Relaxed crystal structures

Cu5V2O10 (P21/c), relaxed in r2SCAN+U+rVV10:
{"group": "P2_1/c", "cell": {"a": 8.351, "b": 6.037, "c": 15.986, "beta": 107.98}, "sites": [["Cu", "4e", 0.0427, 0.0387, 0.0937], ["Cu", "4e", 0.0589, 0.5473, 0.1003], ["Cu", "4e", 0.1617, 0.1813, 0.7909], ["Cu", "4e", 0.2646, 0.2454, 0.9856], ["Cu", "4e", 0.3699, 0.2219, 0.6791], ["V", "4e", 0.2164, 0.6943, 0.8286], ["V", "4e", 0.4292, 0.7143, 0.5972], ["O", "4e", 0.0313, 0.2152, 0.9781], ["O", "4e", 0.0758, 0.6855, 0.723], ["O", "4e", 0.1348, 0.2182, 0.6676], ["O", "4e", 0.176, 0.0365, 0.3876], ["O", "4e", 0.1882, 0.5617, 0.379], ["O", "4e", 0.293, 0.5704, 0.0981], ["O", "4e", 0.3168, 0.0363, 0.085], ["O", "4e", 0.4023, 0.1983, 0.8069], ["O", "4e", 0.4034, 0.6869, 0.8138], ["O", "4e", 0.493, 0.2449, 0.4853]]}

BaCuB2O5 (C2), relaxed in r2SCAN+U+rVV10:
{"group": "C2", "cell": {"a": 6.472, "b": 9.144, "c": 3.938, "beta": 96.37}, "sites": [["Ba", "2a", 0, 0, 0], ["Cu", "2b", 0, 0.5904, 0.5], ["B", "4c", 0.1786, 0.3044, 0.4003], ["O", "2b", 0, 0.2341, 0.5], ["O", "4c", 0.1878, 0.7243, 0.7638], ["O", "4c", 0.2144, 0.4487, 0.4652]]}

Cu3MgV4O14 (P1), relaxed in r2SCAN+U+rVV10:
{"group": "P1", "cell": {"a": 5.483, "b": 5.568, "c": 10.092, "alpha": 104.02, "beta": 103.31, "gamma": 93.78}, "sites": [["Cu", "1a", 0, 0, 0], ["Cu", "1a", 0.1501, 0.847, 0.4994], ["Cu", "1a", 0.6204, 0.6066, 0.5266], ["Mg", "1a", 0.7896, 0.4892, 0.0343], ["V", "1a", 0.3767, 0.7621, 0.221], ["V", "1a", 0.3829, 0.6815, 0.8002], ["V", "1a", 0.8547, 0.2308, 0.3036], ["V", "1a", 0.9303, 0.2218, 0.7251], ["O", "1a", 0.0587, 0.083, 0.3923], ["O", "1a", 0.081, 0.7648, 0.1178], ["O", "1a", 0.2099, 0.8726, 0.8787], ["O", "1a", 0.2455, 0.3676, 0.768], ["O", "1a", 0.367, 0.7016, 0.3804], ["O", "1a", 0.3953, 0.7412, 0.6398], ["O", "1a", 0.5486, 0.058, 0.255], ["O", "1a", 0.5162, 0.548, 0.1333], ["O", "1a", 0.6708, 0.7115, 0.9088], ["O", "1a", 0.7398, 0.3894, 0.6438], ["O", "1a", 0.8454, 0.5179, 0.4063], ["O", "1a", 0.8539, 0.2124, 0.882], ["O", "1a", 0.9357, 0.2573, 0.1521], ["O", "1a", 0.9151, 0.9352, 0.6146]]}

MgZn3V4O14 (P1), no spin, relaxed in r2SCAN+U+rVV10:
{"group": "P1", "cell": {"a": 5.527, "b": 5.507, "c": 10.089, "alpha": 103.9, "beta": 104.35, "gamma": 96.82}, "sites": [["Zn", "1a", 0, 0, 0], ["Zn", "1a", 0.1453, 0.8559, 0.5002], ["Zn", "1a", 0.6325, 0.6324, 0.5378], ["Mg", "1a", 0.7769, 0.4873, 0.0375], ["V", "1a", 0.3847, 0.7479, 0.2255], ["V", "1a", 0.3907, 0.7437, 0.8139], ["V", "1a", 0.8854, 0.2466, 0.3137], ["V", "1a", 0.891, 0.2408, 0.7232], ["O", "1a", 0.1052, 0.1248, 0.4082], ["O", "1a", 0.0907, 0.7621, 0.1258], ["O", "1a", 0.2712, 0.9624, 0.91], ["O", "1a", 0.1902, 0.4433, 0.7678], ["O", "1a", 0.3663, 0.6797, 0.3808], ["O", "1a", 0.4109, 0.8099, 0.6587], ["O", "1a", 0.5854, 0.049, 0.272], ["O", "1a", 0.5056, 0.5316, 0.131], ["O", "1a", 0.6834, 0.7241, 0.9127], ["O", "1a", 0.671, 0.3617, 0.628], ["O", "1a", 0.8711, 0.5411, 0.4124], ["O", "1a", 0.8284, 0.2226, 0.8786], ["O", "1a", 0.9432, 0.263, 0.1561], ["O", "1a", 0.9075, 0.9464, 0.6248]]}

BaSr2Y2Cu2PtO10 (Cm), relaxed in r2SCAN+U+rVV10:
{"group": "Cm", "cell": {"a": 12.282, "b": 5.668, "c": 7.3, "beta": 105.71}, "sites": [["Ba", "2a", -0.001, 0, -0.0002], ["Sr", "2a", 0.1496, 0, 0.5275], ["Sr", "2a", 0.2977, 0, 0.0538], ["Y", "2a", 0.4593, 0, 0.6546], ["Y", "2a", 0.8385, 0, 0.4004], ["Cu", "2a", 0.5624, 0, 0.3275], ["Cu", "2a", 0.7358, 0, 0.727], ["Pt", "2a", 0.6478, 0, 0.0278], ["O", "2a", 0.4772, 0, 0.984], ["O", "2a", 0.8145, 0, 0.0705], ["O", "4b", 0.1314, 0.2688, 0.8101], ["O", "4b", 0.1704, 0.2691, 0.2468], ["O", "4b", 0.3249, 0.2631, 0.648], ["O", "4b", 0.4731, 0.2364, 0.4051]]}

Ba2SrY2Cu2PtO10 (C2/m), relaxed in r2SCAN+U+rVV10:
{"group": "C2/m", "cell": {"a": 12.426, "b": 5.718, "c": 7.279, "beta": 105.65}, "sites": [["Ba", "4i", 0.15, 0, 0.5275], ["Sr", "2a", 0, 0, 0], ["Y", "4i", 0.3098, 0, 0.1253], ["Cu", "4i", 0.414, 0, 0.8027], ["Pt", "2d", 0, 0.5, 0.5], ["O", "4i", 0.3337, 0, 0.455], ["O", "8j", 0.0198, 0.2741, 0.7223], ["O", "8j", 0.1761, 0.263, 0.1224]]}

Pr2CuFeO6 (P21/c), relaxed in r2SCAN+U+rVV10:
{"group": "P2_1/c", "cell": {"a": 5.472, "b": 5.489, "c": 9.473, "beta": 125.33}, "sites": [["Pr", "4e", 0.2579, 0.0372, 0.7496], ["Cu", "2a", 0, 0, 0], ["Fe", "2d", 0.5, 0, 0.5], ["O", "4e", 0.1778, 0.0122, 0.2512], ["O", "4e", 0.2597, 0.7168, 0.0396], ["O", "4e", 0.3228, 0.219, 0.0399]]}
